Relaxed point defects in CuInZn2Se4 (I-42m)

Each is one defect in a periodic cell, named by the atoms that it adds and removes. Nearby atoms may have rearranged, and its site needn't be the most stable one. Unless it was free, the lattice is the bulk crystal's, which may come from another functional.

In in place of one Se atom (Cu6In7Se23Zn12, charge +3), loosely relaxed in r2SCAN:
48
Lattice="2.8673 -8.6018 -5.7484 2.8673 8.6018 -5.7484 8.6018 -2.8673 5.7484" pbc="T T T"
In 6.491 0.769 -9.603
Zn 5.694 -2.934 -8.672
Zn 8.959 -0.316 -8.27
Zn 5.418 3.247 -8.271
Se 4.213 1.437 -7.25
Se 4.164 -4.194 -7.209
Se 7.181 -1.553 -7.217
In 6.066 -5.412 -6.047
Cu 8.551 -2.964 -5.707
Cu 2.882 -2.81 -5.733
In 11.459 -0.015 -5.668
Cu 8.607 2.862 -5.718
In 5.729 5.739 -5.663
In 5.741 0.004 -5.645
Se 9.892 -1.535 -4.294
Se 7.284 1.515 -4.264
Se 4.207 4.18 -4.274
Se 12.916 -4.25 -4.244
Se 4.194 -1.504 -4.244
Se 7.223 -4.226 -4.149
Zn 8.657 -5.782 -2.855
Zn 11.332 -2.89 -2.884
Zn 2.855 0.036 -2.879
Zn 8.593 -0.016 -2.858
Zn 5.763 2.843 -2.907
Zn 8.609 5.713 -2.869
Zn 5.681 -2.801 -2.827
Se 10.1 -10.068 -1.482
Se 1.395 -1.368 -1.473
Se 7.086 -1.343 -1.462
Se 4.433 1.309 -1.47
Se 10.142 1.336 -1.51
Se 7.059 4.384 -1.489
Se 7.107 -7.072 -1.427
Se 4.397 -4.365 -1.413
Se 10.097 -4.399 -1.447
Cu 11.151 5.425 -0.282
In 8.555 2.801 -0.09
In 8.59 -2.86 0.012
Cu 5.809 0.022 0.021
Cu 11.465 -0.004 -0.023
Se 10.118 -7.031 1.459
Se 7.072 -4.37 1.477
Se 10.141 -1.354 1.459
Se 4.435 -1.331 1.459
Se 7.125 1.347 1.495
Zn 8.648 -0.027 2.844
Zn 8.564 -5.696 2.862

In in place of one Se atom (Cu6In7Se23Zn12, charge -1), loosely relaxed in r2SCAN:
48
Lattice="2.8673 -8.6018 -5.7484 2.8673 8.6018 -5.7484 8.6018 -2.8673 5.7484" pbc="T T T"
Zn 8.631 -0.282 -8.69
Zn 5.534 2.851 -8.662
Zn 5.837 -2.801 -8.558
Se 4.234 -4.098 -7.305
Se 7.318 -1.623 -7.032
Se 4.103 1.559 -7.026
In 5.495 -5.927 -5.802
In 5.763 0.012 -5.75
In 11.439 0.058 -5.709
Cu 8.647 -2.996 -5.597
Se 7.162 -4.332 -4.307
Se 4.238 -1.523 -4.288
Se 7.3 1.547 -4.301
Se 4.272 4.299 -4.255
Se 13.046 -4.122 -4.214
Se 9.979 -1.511 -4.233
In 4.016 -7.506 -4.075
Zn 8.524 -5.736 -2.884
Zn 5.748 -2.931 -2.908
Zn 8.608 0.029 -2.876
Zn 2.975 0.068 -2.915
Zn 5.808 2.914 -2.893
Zn 11.481 -2.788 -2.772
Se 4.471 1.415 -1.561
Se 10.125 -10.021 -1.486
Se 7.052 -7.177 -1.543
Se 4.322 -4.407 -1.53
Se 10.088 -4.383 -1.511
Se 7.1 -1.359 -1.52
Se 1.453 -1.334 -1.52
Se 10.124 1.401 -1.455
Se 7.15 4.435 -1.464
Cu 11.223 5.467 -0.324
Cu 5.746 -5.744 -0.099
Cu 5.799 0.074 -0.08
Cu 11.468 -5.695 -0.032
In 2.964 -2.839 0.014
In 8.618 -2.843 -0.017
In 8.637 2.931 0.038
Cu 11.393 0.101 0.13
Se 7.097 -4.402 1.418
Se 4.579 -1.393 1.427
Se 10.059 -6.978 1.455
Se 10.075 -1.337 1.524
Se 7.095 1.405 1.451
Zn 8.594 -5.683 2.873
Zn 5.831 -2.891 2.86
Zn 8.63 0.116 2.874

In in place of one Se atom (Cu6In7Se23Zn12, charge -3), relaxed in r2SCAN:
48
Lattice="2.8673 -8.6018 -5.7484 2.8673 8.6018 -5.7484 8.6018 -2.8673 5.7484" pbc="T T T"
Zn 5.747 -2.794 -8.589
Se 4.23 -4.161 -7.289
Se 7.302 -1.629 -7.092
Se 4.109 1.536 -7.061
Cu 2.894 -2.863 -5.773
In 5.761 -0.014 -5.795
Cu 8.571 2.865 -5.765
Cu 8.653 -2.978 -5.66
In 5.454 -5.966 -5.593
Se 7.228 -4.273 -4.255
Se 13.042 -4.14 -4.325
Se 4.254 -1.526 -4.283
Se 9.994 -1.52 -4.251
Se 7.254 1.501 -4.277
Se 4.209 4.264 -4.259
In 3.909 -7.578 -4.052
Zn 5.798 -8.656 -2.902
Zn 2.83 -5.692 -2.887
Zn 5.746 -2.936 -2.876
Zn 2.94 0.028 -2.894
Zn 8.623 -0.007 -2.871
Zn 5.735 2.873 -2.878
Zn 11.423 2.881 -2.853
Zn 8.511 -5.76 -2.838
Zn 11.526 -2.832 -2.837
Zn 8.628 5.67 -2.834
Se 1.39 -1.368 -1.559
Se 10.078 -10.11 -1.495
Se 10.117 -4.387 -1.5
Se 7.097 -1.37 -1.489
Se 4.398 1.386 -1.526
Se 10.068 1.381 -1.453
Se 7.114 4.335 -1.452
Se 7.082 -7.142 -1.405
Se 4.337 -4.343 -1.424
Cu 5.663 -0.041 -0.086
In 8.612 -2.881 -0.004
In 8.671 -8.551 0.071
In 2.881 -2.789 0.052
Cu 11.366 0.054 0.086
In 8.531 2.813 0.208
Se 10.102 -6.961 1.525
Se 7.075 -4.404 1.454
Se 4.491 -1.422 1.523
Se 10.052 -1.355 1.53
Se 6.918 1.228 1.537
Zn 8.565 0.062 2.93
Cu 8.537 -2.965 5.51

In in place of one Se atom (Cu6In7Se23Zn12, charge +2, atomic moments summing to 0.6 μB), relaxed in r2SCAN:
48
Lattice="2.8673 -8.6018 -5.7484 2.8673 8.6018 -5.7484 8.6018 -2.8673 5.7484" pbc="T T T"
Zn 5.765 -2.902 -8.652
Zn 8.868 -0.278 -8.296
Zn 5.438 3.174 -8.287
Se 4.219 -4.167 -7.272
Se 7.228 -1.583 -7.16
Se 4.189 1.465 -7.195
In 5.669 -5.775 -5.804
Cu 8.61 -2.948 -5.696
In 5.766 0.009 -5.677
In 11.463 -0.004 -5.692
Se 7.204 -4.27 -4.289
Se 12.993 -4.202 -4.255
Se 4.217 -1.527 -4.292
Se 9.926 -1.52 -4.276
Se 7.281 1.541 -4.262
Se 4.242 4.221 -4.297
In 3.917 -7.588 -4.153
Zn 8.624 -5.717 -2.924
Zn 11.406 -2.866 -2.885
Zn 5.761 -2.849 -2.92
Zn 8.601 0.013 -2.862
Zn 2.952 0.063 -2.922
Zn 5.764 2.901 -2.881
Se 10.135 -10.027 -1.515
Se 7.12 -7.066 -1.462
Se 4.416 -4.36 -1.46
Se 10.109 -4.389 -1.494
Se 1.434 -1.33 -1.515
Se 7.088 -1.349 -1.497
Se 4.428 1.382 -1.507
Se 10.155 1.368 -1.509
Se 7.114 4.427 -1.5
Cu 11.186 5.46 -0.313
Cu 5.786 0.052 -0.054
In 8.607 2.869 -0.059
Cu 5.752 -5.739 0.013
Cu 11.487 -5.705 -0.047
In 2.892 -2.846 0.044
In 8.625 -2.838 -0.031
Cu 11.464 0.022 -0.001
Se 10.149 -7.045 1.447
Se 7.101 -4.352 1.447
Se 4.43 -1.279 1.442
Se 7.111 1.384 1.434
Se 10.139 -1.343 1.455
Zn 8.663 0.074 2.8
Zn 8.592 -5.69 2.85
Zn 5.767 -2.853 2.852

In in place of one Se atom (Cu6In7Se23Zn12, charge -2, atomic moments summing to 0.6 μB), loosely relaxed in r2SCAN:
48
Lattice="2.8673 -8.6018 -5.7484 2.8673 8.6018 -5.7484 8.6018 -2.8673 5.7484" pbc="T T T"
Zn 8.616 -0.176 -8.673
Zn 5.612 2.861 -8.651
Zn 5.772 -2.82 -8.565
Se 4.222 -4.146 -7.275
Se 7.295 -1.634 -7.062
Se 4.103 1.532 -7.043
Cu 2.88 -2.853 -5.757
In 5.752 -0.012 -5.758
In 5.5 -5.927 -5.658
Cu 8.658 -2.972 -5.627
Se 7.219 -4.283 -4.261
Se 12.974 -4.202 -4.256
Se 4.235 -1.524 -4.261
Se 7.27 1.515 -4.275
Se 4.234 4.28 -4.253
Se 9.988 -1.513 -4.226
In 3.951 -7.545 -4.101
Zn 5.736 -2.943 -2.877
Zn 2.94 0.039 -2.871
Zn 8.604 -0.001 -2.858
Zn 5.751 2.884 -2.886
Zn 8.657 5.694 -2.853
Zn 8.518 -5.756 -2.847
Zn 11.49 -2.833 -2.792
Zn 11.442 2.906 -2.847
Se 10.088 -10.075 -1.472
Se 7.054 -7.169 -1.475
Se 4.323 -4.392 -1.469
Se 10.093 -4.397 -1.481
Se 1.399 -1.353 -1.507
Se 7.09 -1.375 -1.489
Se 4.431 1.396 -1.526
Se 7.12 4.375 -1.455
Se 10.093 1.381 -1.438
Cu 11.277 5.535 -0.225
Cu 5.725 0.008 -0.065
Cu 5.72 -5.752 -0.046
In 8.608 -2.87 0.008
In 2.924 -2.823 0.035
In 8.611 -8.54 0.059
Cu 11.381 0.058 0.119
In 8.56 2.85 0.094
Se 10.071 -6.973 1.507
Se 7.076 -4.41 1.452
Se 4.525 -1.412 1.489
Se 10.058 -1.353 1.545
Se 7.018 1.32 1.494
Zn 8.586 0.073 2.923

In in place of one Cu atom (Cu5In7Se24Zn12, charge +2), relaxed in r2SCAN:
48
Lattice="2.8673 -8.6018 -5.7484 2.8673 8.6018 -5.7484 8.6018 -2.8673 5.7484" pbc="T T T"
Zn 5.794 -2.914 -8.573
Zn 8.664 -0.069 -8.558
Zn 5.659 2.939 -8.553
Se 4.215 -4.196 -7.212
Se 7.243 -1.513 -7.215
Se 4.215 1.508 -7.222
In 5.828 -5.654 -5.812
Cu 8.578 -2.878 -5.753
Cu 2.87 -2.834 -5.754
Cu 8.584 2.853 -5.759
In 2.868 -8.6 -5.745
In 5.738 0.008 -5.734
In 11.386 0.071 -5.674
In 5.798 5.652 -5.67
Se 4.223 -1.52 -4.281
Se 9.915 -1.523 -4.287
Se 7.253 1.518 -4.277
Se 4.196 4.19 -4.276
Se 4.327 -7.135 -4.179
Se 12.86 -4.327 -4.194
Se 7.255 -4.199 -4.247
Zn 8.606 -5.715 -2.869
Zn 5.73 -2.842 -2.864
Zn 8.573 -0.007 -2.88
Zn 2.952 0.064 -2.937
Zn 11.39 2.808 -2.939
Zn 5.737 2.85 -2.894
Zn 8.549 5.654 -2.929
Zn 11.381 -2.796 -2.817
Se 10.014 -10.005 -1.572
Se 1.458 -1.459 -1.57
Se 7.082 -7.07 -1.489
Se 4.393 -4.384 -1.484
Se 10.109 -4.379 -1.469
Se 7.083 -1.349 -1.473
Se 4.413 1.345 -1.465
Se 10.117 1.32 -1.487
Se 7.053 4.385 -1.484
In 8.518 2.784 -0.093
In 8.59 -2.861 -0.009
Cu 5.764 -0.002 0.004
Cu 11.464 -0.019 -0.011
Se 7.074 -4.394 1.447
Se 10.13 -7.058 1.459
Se 10.123 -1.361 1.464
Se 4.405 -1.347 1.47
Se 7.074 1.349 1.491
Zn 8.688 0.067 2.805

In in place of one Cu atom (Cu5In7Se24Zn12, charge +1, atomic moments summing to 0.7 μB), relaxed in r2SCAN:
48
Lattice="2.8673 -8.6018 -5.7484 2.8673 8.6018 -5.7484 8.6018 -2.8673 5.7484" pbc="T T T"
Zn 5.775 -2.931 -8.56
Zn 8.677 -0.041 -8.565
Zn 5.701 2.93 -8.558
Se 4.224 -4.236 -7.189
Se 7.267 -1.522 -7.236
Se 4.219 1.521 -7.223
In 5.814 -5.686 -5.756
Cu 8.602 -2.869 -5.757
In 5.758 0.003 -5.767
Cu 2.875 -2.855 -5.747
In 11.403 0.062 -5.71
Cu 8.582 2.856 -5.732
In 5.778 5.659 -5.715
Se 7.283 -4.184 -4.253
Se 4.249 -1.516 -4.307
Se 9.938 -1.518 -4.281
Se 7.251 1.51 -4.268
Se 4.198 4.198 -4.279
Se 4.36 -7.118 -4.13
Se 12.776 -4.402 -4.08
Zn 8.603 -5.718 -2.861
Zn 5.734 -2.85 -2.874
Zn 8.591 -0.009 -2.873
Zn 2.952 0.052 -2.95
Zn 11.438 2.811 -2.941
Zn 5.735 2.861 -2.892
Zn 8.549 5.707 -2.944
Zn 11.371 -2.816 -2.787
Se 9.961 -9.93 -1.649
Se 1.529 -1.502 -1.644
Se 7.077 -7.051 -1.464
Se 4.416 -4.385 -1.469
Se 7.081 -1.347 -1.474
Se 10.119 1.345 -1.489
Se 4.404 1.355 -1.475
Se 7.069 4.4 -1.502
Se 10.087 -4.385 -1.429
In 8.525 2.815 -0.068
In 8.57 -2.864 0.018
Cu 5.739 -0.009 -0.009
Cu 11.456 -0.011 -0.014
In 11.423 5.699 -0.005
Se 4.365 -1.347 1.439
Se 10.136 -7.097 1.452
Se 7.067 -4.398 1.479
Se 10.116 -1.347 1.468
Se 7.045 1.361 1.459
Zn 8.651 0.086 2.792

In in place of one Zn atom (Cu6In7Se24Zn11, charge +1), loosely relaxed in r2SCAN:
48
Lattice="2.8673 -8.6018 -5.7484 2.8673 8.6018 -5.7484 8.6018 -2.8673 5.7484" pbc="T T T"
Zn 5.725 -2.87 -8.622
Zn 8.637 -0.028 -8.599
In 5.734 2.865 -8.617
Se 4.213 -4.213 -7.225
Se 7.25 -1.524 -7.234
Se 4.147 1.443 -7.154
In 5.786 -5.703 -5.8
Cu 8.6 -2.876 -5.756
Cu 2.885 -2.842 -5.768
In 11.415 -0.04 -5.795
In 5.767 -0.048 -5.705
Cu 8.621 2.844 -5.713
In 5.702 5.779 -5.69
Se 4.278 -7.317 -4.356
Se 7.256 -4.221 -4.267
Se 12.988 -4.221 -4.276
Se 4.207 -1.531 -4.254
Se 9.936 -1.52 -4.272
Se 7.249 1.515 -4.266
Se 4.212 4.214 -4.268
Zn 8.61 -5.749 -2.882
Zn 11.43 -2.912 -2.917
Zn 5.776 -2.831 -2.894
Zn 2.868 0.015 -2.868
Zn 8.604 0.009 -2.866
Zn 5.739 2.874 -2.872
Zn 8.599 5.731 -2.876
Zn 11.43 2.894 -2.847
Se 10.115 -10.12 -1.485
Se 7.066 -7.072 -1.489
Se 10.105 -4.39 -1.48
Se 1.357 -1.358 -1.488
Se 7.098 -1.339 -1.473
Se 4.407 1.34 -1.488
Se 10.12 1.352 -1.476
Se 7.086 4.386 -1.482
Se 4.444 -4.318 -1.399
In 8.605 -2.861 0.004
Cu 5.75 0.006 0.002
Cu 11.438 0.018 0.028
In 8.594 2.867 -0.002
Cu 11.442 5.703 -0.036
Se 10.048 -7.03 1.402
Se 7.082 -4.378 1.479
Se 10.109 -1.352 1.491
Se 4.402 -1.341 1.478
Se 7.091 1.349 1.475
Zn 8.598 0.006 2.876

In in place of one Zn atom (Cu6In7Se24Zn11, charge -1), relaxed in r2SCAN:
48
Lattice="2.8673 -8.6018 -5.7484 2.8673 8.6018 -5.7484 8.6018 -2.8673 5.7484" pbc="T T T"
In 5.15 2.715 -8.785
Zn 5.763 -2.852 -8.619
Se 4.273 -4.227 -7.244
Se 7.288 -1.52 -7.227
Se 3.897 1.101 -6.726
Cu 3.019 -2.726 -5.876
In 5.831 -5.761 -5.799
Cu 8.666 -2.841 -5.737
In 5.804 -0.12 -5.621
Cu 2.825 2.918 -5.605
Se 4.356 -7.296 -4.404
Se 7.28 -4.202 -4.302
Se 13.036 -4.195 -4.286
Se 10.014 -1.469 -4.276
Se 7.325 1.485 -4.251
Se 4.273 4.245 -4.251
Se 4.278 -1.63 -4.158
Zn 5.723 -8.622 -2.951
Zn 8.556 -5.767 -2.911
Zn 11.495 -2.872 -2.9
Zn 2.904 -0.027 -2.886
Zn 5.802 2.863 -2.898
Zn 5.771 -2.973 -2.774
Zn 8.652 -0.022 -2.826
Se 6.995 -7.073 -1.554
Se 10.096 -4.391 -1.616
Se 4.343 -4.437 -1.469
Se 1.371 -1.355 -1.485
Se 7.156 -1.401 -1.454
Se 4.473 1.328 -1.541
Se 7.121 4.374 -1.458
Se 10.07 -10.075 -1.407
Se 10.174 1.352 -1.449
In 8.558 -8.458 -0.011
Cu 5.731 -5.713 0.005
In 2.915 -2.872 -0.032
In 8.679 -2.938 0.017
Cu 0.036 0.015 -0.037
Cu 5.784 -0.027 -0.027
In 8.642 2.865 0.026
Se 9.845 -6.556 1.119
Se 7.005 -4.297 1.486
Se 4.405 -1.345 1.457
Se 7.104 1.334 1.471
Se 10.064 -1.366 1.574
Zn 8.513 -5.626 2.885
Zn 5.718 -2.806 2.901
Zn 8.568 -0.011 2.938

One Cu vacancy (Cu11In12Se48Zn24, charge -1), relaxed in r2SCAN:
95
Lattice="-8.6018 -8.6018 -5.7484 8.6018 -8.6018 -5.7484 5.7345 -5.7345 11.4968" pbc="T T T"
Se 1.29 -15.909 -10.059
Zn 0.04 -14.373 -8.647
Se 1.518 -12.987 -7.223
In 0.003 -11.475 -5.751
Cu -2.881 -8.608 -5.75
Cu 2.874 -14.338 -5.75
In 5.775 -11.428 -5.712
Cu 2.883 -8.608 -5.749
Se 4.212 -18.718 -4.273
Se 1.512 -15.687 -4.27
Se -1.523 -12.983 -4.268
Se 4.223 -12.975 -4.282
Se -4.241 -9.956 -4.274
Se 1.512 -9.951 -4.273
Se 7.301 -9.898 -4.315
Se -1.528 -7.251 -4.273
Se 4.236 -7.255 -4.274
Zn 2.86 -17.207 -2.865
Zn -0.005 -14.334 -2.87
Zn 5.726 -14.328 -2.875
Zn -2.882 -11.453 -2.88
Zn 2.87 -11.469 -2.874
Zn 8.556 -11.432 -2.908
Zn -5.776 -8.562 -2.903
Zn -0.007 -8.597 -2.871
Zn 5.77 -8.645 -2.901
Zn -2.874 -5.714 -2.869
Zn 2.888 -5.749 -2.882
Se 4.386 -15.856 -1.472
Se 1.355 -12.823 -1.474
Se 7.087 -12.825 -1.475
Se -1.352 -10.119 -1.472
Se 4.382 -10.123 -1.472
Se 10.114 -10.122 -1.483
Se -4.382 -7.087 -1.48
Se 1.352 -7.085 -1.477
Se 7.081 -7.086 -1.479
Se -1.359 -4.37 -1.477
Se 4.373 -4.383 -1.466
Cu 5.734 -17.229 0.003
In 2.865 -14.347 0.004
In 8.601 -14.337 0.004
Cu -0.003 -11.479 0.006
Cu 5.737 -11.477 0.003
In -2.873 -8.6 0.003
In 2.865 -8.608 -0.002
In 8.602 -8.602 -0.015
Cu -0.001 -5.724 -0.005
Cu 5.732 -5.739 -0.002
In 2.824 -2.83 -0.045
Se 4.377 -18.575 1.479
Se 1.352 -15.862 1.479
Se 7.079 -15.857 1.475
Se -1.354 -12.823 1.478
Se 4.378 -12.823 1.481
Se 10.114 -12.817 1.477
Se 1.346 -10.118 1.482
Se 7.084 -10.112 1.477
Se -1.352 -7.083 1.477
Se 4.375 -7.084 1.481
Se 1.347 -4.367 1.472
Zn 2.87 -17.226 2.873
Zn 8.607 -17.2 2.881
Zn -0.039 -14.383 2.901
Zn 5.731 -14.34 2.883
Zn 11.503 -14.288 2.907
Zn -2.914 -11.508 2.897
Zn 2.851 -11.481 2.892
Zn 8.599 -11.463 2.878
Zn -0.015 -8.61 2.893
Zn 5.731 -8.598 2.882
Zn 2.851 -5.716 2.866
Se 4.214 -15.694 4.274
Se 9.968 -15.694 4.269
Se 1.495 -12.989 4.274
Se 7.251 -12.989 4.278
Se 13.04 -13.039 4.313
Se -1.518 -9.975 4.271
Se 4.217 -9.96 4.274
Se 9.961 -9.967 4.281
Se 1.516 -7.251 4.271
Se 7.25 -7.252 4.278
Se 4.221 -4.221 4.272
In 11.511 -11.516 5.709
Cu 8.606 -8.612 5.749
Cu 2.864 -2.866 5.74
In -0.047 -11.515 5.791
In 5.736 -11.473 5.757
Cu 2.868 -8.605 5.752
In 5.726 -5.742 5.766
Se 1.5 -9.958 7.212
Se 7.254 -9.96 7.229
Se 4.211 -7.258 7.234
Zn 5.779 -8.572 8.656
Se 7.029 -7.035 10.062

Cu in place of one Zn atom (Cu13In12Se48Zn23, charge -1), relaxed in r2SCAN:
96
Lattice="-8.6018 -8.6018 -5.7484 8.6018 -8.6018 -5.7484 5.7345 -5.7345 11.4968" pbc="T T T"
Se 1.311 -15.841 -9.996
Cu -0.002 -14.342 -8.626
Se -1.506 -15.655 -7.255
Se 1.5 -13.024 -7.261
Se 1.51 -18.71 -7.218
Se -4.213 -12.988 -7.227
Cu 2.861 -14.315 -5.769
In -5.728 -11.472 -5.759
In 0.042 -11.504 -5.791
Cu -2.867 -8.61 -5.752
In 5.729 -11.461 -5.742
Cu -8.584 -8.596 -5.739
Cu 2.874 -8.603 -5.746
Se 4.214 -18.718 -4.268
Se 1.51 -15.687 -4.292
Se -1.511 -12.984 -4.293
Se 4.212 -12.981 -4.27
Se -4.222 -9.955 -4.274
Se 1.505 -9.949 -4.275
Se 7.243 -9.943 -4.269
Se -1.524 -7.248 -4.271
Se 4.223 -7.247 -4.276
Zn 2.849 -17.19 -2.88
Zn 0 -14.334 -2.898
Zn 5.725 -14.328 -2.871
Zn -2.856 -11.472 -2.901
Zn 2.857 -11.458 -2.875
Zn 8.6 -11.45 -2.869
Zn -5.774 -8.584 -2.91
Zn -0.003 -8.6 -2.877
Zn -2.881 -5.727 -2.87
Zn 2.875 -5.735 -2.877
Zn 5.746 -8.574 -2.835
Se 4.38 -15.852 -1.479
Se -1.351 -15.847 -1.479
Se -4.378 -12.814 -1.481
Se 1.348 -12.826 -1.48
Se 7.089 -12.82 -1.476
Se -1.352 -10.122 -1.478
Se 4.379 -10.126 -1.473
Se -4.391 -7.092 -1.482
Se 1.351 -7.085 -1.476
Se -1.355 -4.383 -1.472
In 2.894 -20.032 0.039
Cu 0.005 -17.206 -0.008
Cu 5.707 -17.218 0.016
In 2.861 -14.345 0.001
In 8.593 -14.341 0.013
Cu -5.735 -11.464 -0.008
Cu 0.001 -11.475 -0.001
Cu 5.737 -11.472 0.003
In -2.875 -8.604 -0.007
In 2.87 -8.606 -0.002
In 8.559 -8.569 -0.037
Cu 5.741 -5.763 -0.009
Cu 0 -5.74 0.003
Se 4.414 -18.572 1.507
Se 1.342 -15.851 1.478
Se 7.077 -15.859 1.483
Se -1.36 -12.814 1.481
Se 4.379 -12.824 1.477
Se 10.116 -12.813 1.476
Se 1.347 -10.116 1.478
Se 7.082 -10.113 1.478
Se -1.356 -7.089 1.481
Se 4.371 -7.084 1.484
Se 1.347 -4.377 1.477
Zn 2.896 -17.225 2.84
Zn 8.58 -17.235 2.903
Zn -0.001 -14.331 2.881
Zn 5.722 -14.349 2.888
Zn 11.466 -14.322 2.891
Zn -2.877 -11.465 2.897
Zn 2.859 -11.472 2.88
Zn 8.596 -11.457 2.876
Zn -0.012 -8.611 2.893
Zn 5.732 -8.599 2.877
Zn 2.858 -5.728 2.881
Se 4.218 -15.702 4.279
Se 9.952 -15.687 4.267
Se 1.515 -12.983 4.273
Se 7.251 -12.989 4.271
Se 12.977 -12.979 4.288
Se -1.515 -9.96 4.29
Se 4.218 -9.956 4.274
Se 9.955 -9.958 4.268
Se 1.513 -7.251 4.278
In 5.735 -11.477 5.748
In 5.733 -5.734 5.748
In -0.032 -11.513 5.785
Cu 2.863 -8.612 5.754
Se 1.505 -9.958 7.22
Se 7.246 -9.952 7.221
Se 4.21 -7.247 7.226
Zn 5.73 -8.599 8.626
Se 7.083 -7.089 10.017
